Relaxed surfaces of Mo2N3 (P63/mcm)

Miller indices refer to the conventional cell with roughly a = 4.9 Å, c = 10.8 Å. A slab's termination, or an adsorbate's site, needn't be the most stable one. Unless it was free, the lattice is the bulk crystal's, which may come from another functional.

A (10-12) slab (32 Mo and 48 N atoms), relaxed in r2SCAN:
80
Lattice="4.9265 0 0 0 13.5056 0 0 0 27.8082" pbc="T T F"
N 0.74 3.269 7.083
N 0.702 11.581 7.234
Mo 2.29 2.958 7.849
N 0.786 8.232 7.943
N 1.755 1.031 8.03
Mo 0.034 10.016 8.165
Mo 0.887 12.869 8.459
Mo 4.918 2.025 8.748
N 3.238 10.402 8.716
N 3.886 3.961 8.775
Mo 2.439 8.562 8.871
N 4.187 0.175 9.162
N 3.316 6.929 9.275
N 1.489 3.023 9.664
N 0.992 9.852 9.831
Mo 2.51 1.176 10.018
Mo 0.028 7.844 10.044
N 0.814 5.903 10.324
N 1.659 12.753 10.279
Mo 4.744 4.167 10.356
N 4.181 2.142 10.696
Mo 2.631 10.525 10.822
N 3.314 8.806 10.868
Mo 2.461 6.928 11.143
Mo 4.915 0.282 11.155
N 4.067 11.859 11.402
N 3.324 5.03 11.455
N 1.695 1.253 11.965
N 0.792 7.9 11.951
Mo 0.015 6.051 12.237
Mo 2.471 12.841 12.209
N 1.676 10.97 12.5
N 0.8 4.238 12.559
N 4.051 0.31 13.033
N 3.338 7.106 13.046
Mo 0.019 11.946 13.342
Mo 2.454 5.175 13.359
N 3.283 3.217 13.695
N 4.177 10.027 13.707
Mo 2.346 1.454 13.837
Mo 4.809 8.022 13.971
N 0.82 6.259 14.113
N 1.714 12.955 14.101
Mo 4.917 4.301 14.449
Mo 2.482 11.036 14.466
N 0.875 2.37 14.762
N 1.588 9.166 14.775
N 3.264 5.237 15.25
N 4.139 12.011 15.308
Mo 2.478 3.425 15.571
Mo 0.008 10.141 15.6
N 4.158 8.223 15.844
N 3.255 1.576 15.857
N 0.861 4.446 16.353
N 1.604 11.123 16.407
Mo 4.924 2.548 16.666
Mo 2.452 9.194 16.653
N 0.85 0.67 16.941
Mo 0.168 12.456 16.986
N 1.718 7.334 17.112
N 3.277 3.573 17.484
Mo 2.28 5.309 17.452
N 4.122 10.229 17.529
Mo 2.491 1.632 17.764
Mo 0.047 8.3 17.79
N 3.456 13.13 17.977
N 3.952 6.453 18.144
N 0.853 2.547 18.533
N 1.723 9.301 18.646
Mo 4.902 0.913 18.937
N 1.422 5.515 19.033
Mo 2.455 7.451 19.06
N 0.775 12.58 19.092
Mo 3.35 10.113 19.349
Mo 2.497 12.966 19.643
N 4.218 8.445 19.778
N 3.25 1.243 19.865
Mo 4.753 6.518 19.96
N 3.165 11.401 20.574
N 3.203 6.207 20.726

A (10-12) slab (32 Mo and 48 N atoms), relaxed in r2SCAN with the first 30 atoms held:
80
Lattice="4.9265 0 0 0 13.5056 0 0 0 27.2429" pbc="T T F"
N 0.877 4.39 11.662
N 1.586 11.143 11.662
Mo 0 2.492 11.949
Mo 2.463 9.244 11.949
N 0.793 0.563 12.274
N 1.67 7.315 12.274
Mo 2.463 5.419 12.5
Mo 0 12.172 12.5
N 3.256 3.522 12.727
N 4.133 10.275 12.727
Mo 2.463 1.593 13.052
Mo 0 8.346 13.052
N 4.05 6.447 13.339
N 3.34 13.2 13.339
N 0.793 2.563 13.904
N 1.67 9.315 13.904
Mo 0 0.695 14.154
Mo 2.463 7.447 14.154
N 1.67 5.579 14.404
N 0.793 12.332 14.404
N 3.34 1.695 14.969
N 4.05 8.447 14.969
Mo 0 6.549 15.256
Mo 2.463 13.302 15.256
N 4.133 4.62 15.581
N 3.256 11.373 15.581
Mo 0 2.723 15.807
Mo 2.463 9.476 15.807
N 0.793 0.827 16.034
N 1.67 7.579 16.034
N 1.717 1.068 7.316
N 0.746 7.821 7.316
Mo 0.039 5.978 7.518
Mo 2.424 12.731 7.518
N 0.995 4.407 7.754
N 1.468 11.16 7.754
N 3.892 0.213 8.515
N 3.498 6.966 8.515
Mo 2.549 5.258 8.747
Mo 4.841 12.01 8.747
Mo 2.476 1.459 8.896
N 3.316 3.322 8.929
Mo 4.914 8.212 8.896
N 4.074 10.075 8.929
N 0.835 6.205 9.367
N 1.628 12.958 9.367
Mo 0.058 4.295 9.742
Mo 2.405 11.048 9.742
N 0.902 2.401 10.033
N 1.562 9.153 10.033
N 3.291 5.266 10.637
N 4.099 12.019 10.637
Mo 2.484 3.374 10.85
Mo 4.906 10.127 10.85
N 3.274 1.56 11.167
N 4.116 8.312 11.167
Mo 2.404 5.648 16.347
Mo 0.059 12.401 16.347
N 1.471 3.788 16.707
N 0.992 10.54 16.707
N 4.042 6.591 17.159
N 3.348 13.344 17.159
N 3.878 2.74 17.621
Mo 4.774 4.74 17.583
N 3.511 9.492 17.621
Mo 2.615 11.493 17.583
Mo 2.295 3.923 18.526
N 1.447 5.778 18.465
Mo 0.168 10.675 18.526
N 1.016 12.531 18.465
Mo 2.262 0.588 18.571
Mo 0.202 7.341 18.571
N 1.313 2.275 19.088
N 1.15 9.028 19.088
Mo 4.444 2.495 19.438
Mo 2.946 9.247 19.438
N 3.957 4.354 19.562
N 3.433 11.107 19.562
N 3.393 0.835 19.884
N 3.996 7.588 19.884

A (11-22) slab (40 Mo and 60 N atoms), relaxed in r2SCAN with the first 37 atoms held:
100
Lattice="8.533 0 0 0 11.5698 0 0 0 25.7239" pbc="T T F"
Mo 0 0.27 10.786
Mo 2.844 0.27 10.786
Mo 5.689 0.27 10.786
Mo 1.422 6.055 10.786
Mo 4.266 6.055 10.786
Mo 7.111 6.055 10.786
N 0 4.514 11.03
N 2.893 4.55 10.954
N 5.64 4.55 10.954
N 0 9.997 11.672
N 2.893 9.962 11.748
N 5.64 9.962 11.748
Mo 0 2.638 11.9
Mo 4.266 8.423 11.9
N 0 6.849 12.129
N 2.893 6.885 12.053
N 5.64 6.885 12.053
N 2.893 0.726 12.846
N 5.64 0.726 12.846
N 0 0.762 12.771
Mo 0 5.006 13.015
Mo 2.844 5.006 13.015
Mo 5.689 5.006 13.015
Mo 1.422 10.791 13.015
Mo 4.266 10.791 13.015
Mo 7.111 10.791 13.015
N 1.374 3.501 13.183
N 7.159 3.501 13.183
N 4.266 3.466 13.259
N 4.266 8.948 13.901
N 1.374 8.913 13.976
N 7.159 8.913 13.976
Mo 4.266 1.589 14.129
Mo 0 7.374 14.129
N 1.374 5.836 14.282
N 7.159 5.836 14.282
N 4.266 5.8 14.357
N 4.387 11.384 7.017
N 5.503 8.347 7.225
N 2.789 8.939 7.615
N 8.514 8.94 7.698
Mo 4.299 9.714 7.927
N 0.003 2.734 8.077
Mo 4.262 1.037 8.43
Mo -0.001 7.115 8.438
N 2.914 2.689 8.454
N 5.61 2.692 8.458
N 1.412 5.598 8.614
N 7.117 5.61 8.643
Mo 2.806 7.111 8.586
Mo 5.688 7.145 8.559
Mo 1.416 1.399 8.687
Mo 7.111 1.406 8.69
N 4.225 5.617 8.72
Mo 8.531 4.363 8.968
Mo 4.259 3.609 9.382
Mo 8.532 9.575 9.367
N 7.127 11.045 9.454
N 1.399 11.052 9.465
N 4.258 10.95 9.553
N 1.348 7.863 9.771
N 7.181 7.872 9.76
N 4.296 7.974 9.84
N 4.261 1.699 10.478
N 1.338 1.865 10.53
N 7.192 1.866 10.53
N 4.268 11.285 15.02
N 1.378 11.22 15.069
N 7.156 11.22 15.069
Mo 1.398 3.981 15.229
Mo 4.267 4.002 15.249
Mo 7.135 3.981 15.23
Mo 0 9.763 15.232
Mo 2.845 9.735 15.264
Mo 5.688 9.736 15.264
N 2.922 2.425 15.426
N 5.612 2.426 15.426
N 0 2.511 15.523
N 0 7.864 16.1
N 2.935 7.883 16.288
N 5.6 7.885 16.287
N 0 4.735 16.536
Mo 0 0.563 16.598
N 2.867 4.737 16.611
N 5.666 4.738 16.61
Mo 4.265 6.326 16.74
N 0 10.226 17.243
Mo 2.862 2.845 17.355
Mo 5.672 2.845 17.355
Mo 1.343 8.626 17.437
Mo 7.187 8.626 17.437
N 2.755 10.027 17.422
N 5.778 10.029 17.422
N 1.366 1.542 17.454
N 7.167 1.542 17.454
Mo 0 3.115 17.453
Mo 4.267 8.875 17.569
N 4.271 6.983 18.385
N 4.267 2.675 18.562
N 0 8.145 18.689

A (11-23) slab (48 Mo and 72 N atoms), relaxed in r2SCAN with the first 45 atoms held:
120
Lattice="8.533 0 0 4.2665 12.814 0 0 0 26.1512" pbc="T T F"
Mo 4.266 2.856 10.812
N 4.266 0.857 11.342
Mo 4.266 12.111 11.315
Mo 7.111 12.111 11.315
Mo 9.955 12.111 11.315
N 1.374 0.808 11.411
N 7.159 0.808 11.411
N 7.159 7.011 11.701
N 9.907 7.011 11.701
N 4.266 6.963 11.769
Mo 8.533 8.552 11.818
N 4.266 10.142 11.867
N 7.159 10.094 11.935
N 9.907 10.094 11.935
N 2.893 3.482 12.225
N 5.64 3.482 12.225
N 8.533 3.434 12.293
Mo 4.266 4.994 12.321
Mo 7.111 4.994 12.321
Mo 9.955 4.994 12.321
Mo 8.533 1.435 12.824
Mo 5.689 10.69 13.327
Mo 8.533 10.69 13.327
Mo 11.377 10.69 13.327
N 7.159 12.202 13.423
N 9.907 12.202 13.423
N 4.266 12.25 13.355
N 2.893 5.59 13.713
N 5.64 5.59 13.713
N 8.533 5.542 13.781
Mo 4.266 7.132 13.83
N 2.893 8.673 13.948
N 5.64 8.673 13.948
N 8.533 8.722 13.879
N 1.374 2.062 14.237
N 7.159 2.062 14.237
N 4.266 2.013 14.306
Mo 2.844 3.573 14.333
Mo 5.689 3.573 14.333
Mo 8.533 3.573 14.333
Mo 4.266 0.015 14.836
Mo 4.266 9.27 15.34
Mo 7.111 9.27 15.34
Mo 9.955 9.27 15.34
N 8.533 10.83 15.367
N 4.266 2.55 6.231
Mo 8.533 1.969 7.271
Mo 2.869 2.227 7.414
Mo 5.664 2.227 7.414
N 1.366 3.547 7.535
N 7.167 3.547 7.535
N 7.142 9.887 7.695
N 9.924 9.887 7.695
N 2.849 0.292 7.8
N 5.684 0.292 7.8
N 4.266 9.669 7.817
N 8.533 0.222 7.868
Mo 8.533 10.978 7.959
N 2.712 6.639 8.069
N 5.821 6.639 8.069
N 8.533 6.489 8.234
Mo 4.266 7.73 8.218
Mo 7.115 8.066 8.414
Mo 9.951 8.066 8.414
Mo 8.533 4.368 8.513
Mo 4.266 0.698 9.24
Mo 1.405 0.722 9.298
Mo 7.128 0.722 9.298
N 8.533 2.228 9.271
N 2.923 2.282 9.4
N 5.609 2.282 9.4
Mo 4.266 10.077 9.557
N 2.925 8.407 9.723
N 5.608 8.407 9.723
N 8.533 8.456 9.845
N 5.655 11.513 9.922
N 11.411 11.513 9.922
N 8.533 11.552 9.853
N 7.167 4.949 10.204
N 9.899 4.949 10.204
N 4.266 4.863 10.262
Mo 2.836 6.425 10.291
Mo 5.697 6.425 10.291
Mo 8.533 6.42 10.299
N 5.641 10.743 15.428
N 11.425 10.743 15.428
N 1.395 4.173 15.721
N 7.138 4.173 15.721
N 4.266 4.151 15.788
N 4.266 7.26 15.85
N 7.176 7.302 15.98
N 9.89 7.302 15.98
Mo 8.533 5.575 16.054
N 2.907 0.593 16.281
N 5.626 0.593 16.281
N 8.533 0.633 16.391
Mo 1.416 2.155 16.363
Mo 4.266 2.186 16.418
Mo 7.117 2.155 16.363
Mo 4.266 11.345 17.105
Mo 2.841 7.709 17.293
Mo 5.692 7.709 17.293
Mo 8.533 7.775 17.44
N 4.266 9.246 17.447
Mo 8.533 10.571 17.442
N 7.106 9.277 17.542
N 9.96 9.277 17.542
Mo 4.266 4.821 17.644
N 2.864 2.608 17.849
N 5.669 2.608 17.849
N 8.533 2.648 17.788
N 8.533 5.882 17.836
N 2.887 5.902 18.029
N 5.646 5.902 18.029
Mo 2.827 0.65 18.205
Mo 5.706 0.65 18.205
N 5.621 12.126 18.151
N 11.445 12.126 18.151
Mo 8.533 0.892 18.37
N 8.533 12.039 18.592

A (10-13) slab (32 Mo and 48 N atoms), relaxed in r2SCAN with the first 31 atoms held:
80
Lattice="4.9265 0 0 2.4633 16.5353 0 0 0 25.1614" pbc="T T F"
Mo 2.463 9.385 10.57
N 6.597 11.34 10.638
Mo 2.463 13.244 10.795
Mo 4.927 0.567 11.02
N 3.256 15.148 10.953
N 0.877 2.485 11.119
N 4.133 6.404 11.342
Mo 4.927 8.285 11.471
N 4.133 10.165 11.599
N 5.803 14.084 11.822
Mo 4.927 16.002 11.921
N 3.256 1.421 11.988
Mo 2.463 3.325 12.146
N 1.67 5.229 12.303
Mo 2.463 7.184 12.371
N 1.586 9.101 12.469
N 3.256 13.021 12.692
Mo 2.463 14.901 12.821
N 0.793 0.246 12.95
N 4.05 4.165 13.173
Mo 4.927 6.083 13.271
N 4.133 8.038 13.339
Mo 4.927 9.941 13.496
N 5.72 11.845 13.654
Mo 4.927 13.8 13.721
N 5.803 15.718 13.82
N 1.67 3.102 14.043
Mo 2.463 4.982 14.172
N 1.67 6.862 14.301
N 3.34 10.782 14.524
Mo 2.463 12.699 14.622
N 0.971 3.235 7.284
Mo 4.955 4.845 7.357
N 4.554 14.869 7.49
N 5.681 6.677 7.559
N 4.219 11.632 7.605
N 3.3 1.909 8.237
Mo 4.866 16.518 8.206
Mo 2.546 3.876 8.406
Mo 4.873 13.206 8.352
N 3.5 5.606 8.538
N 1.637 9.767 8.709
Mo 2.533 11.403 8.692
N 6.677 13.253 8.786
N 0.897 0.819 9.101
Mo 4.972 2.76 9.193
N 0.83 4.688 9.212
Mo 4.897 6.746 9.179
N 4.142 8.6 9.564
Mo 4.951 10.525 9.726
N 4.059 12.443 9.95
N 5.692 16.308 9.961
Mo 2.479 1.682 10.133
N 3.283 3.551 10.275
N 1.583 7.477 10.49
Mo 4.81 0.222 14.696
N 3.247 14.619 14.663
N 4.119 1.983 14.992
Mo 4.92 3.926 15.097
N 4.025 5.815 15.186
N 5.826 9.605 15.29
Mo 4.961 11.513 15.536
N 5.698 13.426 15.717
N 1.529 0.792 15.758
Mo 2.465 2.797 15.936
N 1.714 4.765 16.064
Mo 2.345 6.872 16.06
Mo 2.505 10.436 16.34
N 3.405 8.58 16.507
N 3.371 12.355 16.584
N 4.18 0.048 16.86
N 4.085 3.518 16.934
Mo 4.998 1.852 16.984
Mo 5.156 8.995 17.02
Mo 2.384 0.083 17.307
N 6.021 7.402 17.36
N 5.784 11.097 17.407
Mo 4.863 13.22 17.469
N 1.662 1.634 18.111
N 4.537 14.883 18.087
